Relaxed crystal structures

MgMn2MoO6 (P-1), relaxed in r2SCAN+U:
{"group": "P-1", "cell": {"a": 6.067, "b": 6.167, "c": 6.138, "alpha": 91.65, "beta": 90.7, "gamma": 92.35}, "sites": [["Mo", "1a", 0, 0, 0], ["Mo", "1h", 0.5, 0.5, 0.5], ["Mg", "2i", 0.2486, 0.4378, 0.9366], ["Mn", "2i", 0.9418, 0.2495, 0.4361], ["Mn", "2i", 0.4378, 0.9434, 0.2496], ["O", "2i", 0.4183, 0.5482, 0.205], ["O", "2i", 0.2027, 0.4208, 0.5845], ["O", "2i", 0.5722, 0.2037, 0.4315], ["O", "2i", 0.2963, 0.1032, 0.9455], ["O", "2i", 0.9421, 0.2952, 0.0813], ["O", "2i", 0.0931, 0.9584, 0.2961]]}

MgMn2MoO6 (R3), relaxed in r2SCAN+U:
{"group": "R3", "cell": {"a": 5.204, "c": 14.158}, "sites": [["Mo", "3a", 0, 0, 0.155], ["Mn", "3a", 0, 0, 0.3615], ["Mn", "3a", 0, 0, 0.6421], ["Mg", "3a", 0, 0, 0.8596], ["O", "9b", 0.2925, 0.0035, 0.2489], ["O", "9b", 0.6659, 0.9616, 0.7593]]}

MgMn2MoO6 (Ibca), relaxed in r2SCAN+U:
{"group": "Ibca", "cell": {"a": 9.561, "b": 9.635, "c": 9.537}, "sites": [["Mo", "8a", 0, 0, 0], ["Mg", "8c", 0.2882, 0, 0.25], ["Mn", "8d", 0.25, 0.2803, 0], ["Mn", "8e", 0, 0.25, 0.2813], ["O", "16f", 0.1299, 0.1407, 0.9105], ["O", "16f", 0.9235, 0.1336, 0.1388], ["O", "16f", 0.1471, 0.9081, 0.1252]]}

MgMn2MoO6 (R3), relaxed in r2SCAN+U:
{"group": "R3", "cell": {"a": 5.257, "c": 13.805}, "sites": [["Mo", "3a", 0, 0, 0.157], ["Mn", "3a", 0, 0, 0.3687], ["Mg", "3a", 0, 0, 0.6541], ["Mn", "3a", 0, 0, 0.881], ["O", "9b", 0.2733, 0.9729, 0.2524], ["O", "9b", 0.6615, 0.9513, 0.757]]}

MgMn2MoO6 (P1), relaxed in r2SCAN+U:
{"group": "P1", "cell": {"a": 5.679, "b": 5.47, "c": 5.606, "alpha": 56.08, "beta": 52.83, "gamma": 57.43}, "sites": [["Mo", "1a", 0.154, 0.154, 0.154], ["Mg", "1a", 0.3522, 0.3514, 0.3706], ["Mn", "1a", 0.6478, 0.6376, 0.623], ["Mn", "1a", 0.8548, 0.8299, 0.8692], ["O", "1a", 0.3924, 0.0547, 0.7987], ["O", "1a", 0.7678, 0.4303, 0.1119], ["O", "1a", 0.038, 0.7539, 0.4776], ["O", "1a", 0.2415, 0.5348, 0.987], ["O", "1a", 0.5496, 0.9562, 0.2349], ["O", "1a", 0.9621, 0.2063, 0.5796]]}

MgMn2MoO6 (P21), relaxed in r2SCAN+U:
{"group": "P2_1", "cell": {"a": 5.173, "b": 10.084, "c": 8.918, "beta": 91.15}, "sites": [["Mg", "2a", 0.2029, 0, 0.445], ["Mg", "2a", 0.2748, 0.4955, 0.952], ["Mn", "2a", 0.1745, 0.2316, 0.1649], ["Mn", "2a", 0.208, 0.7887, 0.1439], ["Mn", "2a", 0.2865, 0.2937, 0.6589], ["Mn", "2a", 0.312, 0.7235, 0.6559], ["Mo", "2a", 0.2151, 0.9964, 0.846], ["Mo", "2a", 0.2891, 0.4958, 0.3579], ["O", "2a", 0.009, 0.8702, 0.9687], ["O", "2a", 0.0278, 0.8865, 0.6685], ["O", "2a", 0.0323, 0.8626, 0.3235], ["O", "2a", 0.1253, 0.6376, 0.8317], ["O", "2a", 0.1297, 0.5883, 0.1678], ["O", "2a", 0.145, 0.6045, 0.4887], ["O", "2a", 0.3401, 0.1396, 0.3178], ["O", "2a", 0.3631, 0.0933, 0.6623], ["O", "2a", 0.3661, 0.0893, 0.9896], ["O", "2a", 0.4336, 0.3512, 0.8338], ["O", "2a", 0.4675, 0.3809, 0.1861], ["O", "2a", 0.4858, 0.379, 0.4919]]}

MgMn2MoO6 (Pna21), relaxed in r2SCAN+U:
{"group": "Pna2_1", "cell": {"a": 5.244, "b": 8.91, "c": 9.838}, "sites": [["Mn", "4a", 0.1944, 0.1522, 0.5807], ["Mo", "4a", 0.6795, 0.023, 0.8056], ["Mg", "4a", 0.8167, 0.1674, 0.3204], ["Mn", "4a", 0.2004, 0.1451, 0.0108], ["O", "4a", 0.9766, 0.3408, 0.4296], ["O", "4a", 0.5248, 0.487, 0.4316], ["O", "4a", 0.6238, 0.9999, 0.2165], ["O", "4a", 0.1609, 0.1525, 0.2135], ["O", "4a", 0.837, 0.1539, 0.6925], ["O", "4a", 0.5593, 0.1581, 0.9354]]}

MgMn2MoO6 (Pna21), relaxed in r2SCAN+U:
{"group": "Pna2_1", "cell": {"a": 5.341, "b": 8.987, "c": 9.658}, "sites": [["Mn", "4a", 0.1828, 0.1521, 0.5827], ["Mo", "4a", 0.6777, 0.0307, 0.8091], ["Mn", "4a", 0.8183, 0.1678, 0.3137], ["Mg", "4a", 0.2016, 0.1452, 0.0038], ["O", "4a", 0.969, 0.3442, 0.434], ["O", "4a", 0.5304, 0.4943, 0.4342], ["O", "4a", 0.624, 0.9891, 0.2205], ["O", "4a", 0.1757, 0.1414, 0.2053], ["O", "4a", 0.8325, 0.1602, 0.6932], ["O", "4a", 0.5526, 0.1638, 0.9419]]}

MgMn2MoO6 (R-3), relaxed in r2SCAN+U:
{"group": "R-3", "cell": {"a": 5.189, "c": 28.378}, "sites": [["Mo", "6c", 0, 0, 0.0767], ["Mn", "6c", 0, 0, 0.1813], ["Mn", "6c", 0, 0, 0.3219], ["Mg", "6c", 0, 0, 0.4261], ["O", "18f", 0.7061, 0.9942, 0.1211], ["O", "18f", 0.3332, 0.0354, 0.3764]]}

MgMn2MoO6 (Ibca), relaxed in r2SCAN+U:
{"group": "Ibca", "cell": {"a": 9.318, "b": 9.751, "c": 9.813}, "sites": [["Mn", "8a", 0, 0, 0], ["Mo", "8c", 0.2725, 0, 0.25], ["Mg", "8d", 0.25, 0.292, 0], ["Mn", "8e", 0, 0.25, 0.2723], ["O", "16f", 0.1769, 0.1337, 0.8766], ["O", "16f", 0.9125, 0.1245, 0.1244], ["O", "16f", 0.1264, 0.9128, 0.134]]}
